Relaxed surfaces of NaBaMn4As4 (P4/mmm)

Miller indices refer to the conventional cell with roughly a = 4.2 Å, c = 12.5 Å. A slab's termination, or an adsorbate's site, needn't be the most stable one. Unless it was free, the lattice is the bulk crystal's, which may come from another functional.

A (001) slab (16 As, 4 Ba, 16 Mn and 4 Na atoms), relaxed in r2SCAN:
40
Lattice="5.892 0 0 0 5.892 0 0 0 40.676" pbc="T T F"
Na 0 0 8.255
As 2.946 0 9.355
As 0 2.946 9.355
Mn 1.487 1.487 10.789
Mn 4.405 1.487 10.789
Mn 1.487 4.405 10.789
Mn 4.405 4.405 10.789
As 0 0 12.267
As 2.946 2.946 12.301
Ba 2.946 0 14.086
Ba 0 2.946 14.086
As 0 0 16.05
As 2.946 2.946 16.055
Mn 1.472 1.472 17.487
Mn 4.419 1.472 17.487
Mn 1.472 4.419 17.487
Mn 4.419 4.419 17.487
As 2.946 0 18.892
As 0 2.946 18.892
Na 0 0 20.339
Na 2.946 2.946 20.337
As 2.946 0 21.784
As 0 2.946 21.784
Mn 1.474 1.474 23.189
Mn 4.418 1.474 23.189
Mn 1.474 4.418 23.189
Mn 4.418 4.418 23.189
As 0 0 24.621
As 2.946 2.946 24.626
Ba 2.946 0 26.59
Ba 0 2.946 26.59
As 0 0 28.375
As 2.946 2.946 28.409
Mn 1.459 1.459 29.887
Mn 4.433 1.459 29.887
Mn 1.459 4.433 29.887
Mn 4.433 4.433 29.887
As 2.946 0 31.321
As 0 2.946 31.321
Na 2.946 2.946 32.421

A (001) slab (8 As, 2 Ba, 8 Mn and 2 Na atoms), relaxed in r2SCAN with the first 12 atoms held:
20
Lattice="4.1663 0 0 0 4.1663 0 0 0 39.1946" pbc="T T F"
As 0 0 12.231
Ba 2.083 2.083 14.119
As 0 0 16.007
Mn 2.083 0 17.458
Mn 0 2.083 17.458
As 2.083 2.083 18.857
Na 0 0 20.338
As 2.083 2.083 21.819
Mn 2.083 0 23.218
Mn 0 2.083 23.218
As 0 0 24.669
Ba 2.083 2.083 26.557
Na 0 0 8.32
As 2.083 2.083 9.242
Mn 2.083 0 10.758
Mn 0 2.083 10.758
As 0 0 28.403
Mn 2.083 0 29.847
Mn 0 2.083 29.847
As 2.083 2.083 31.114
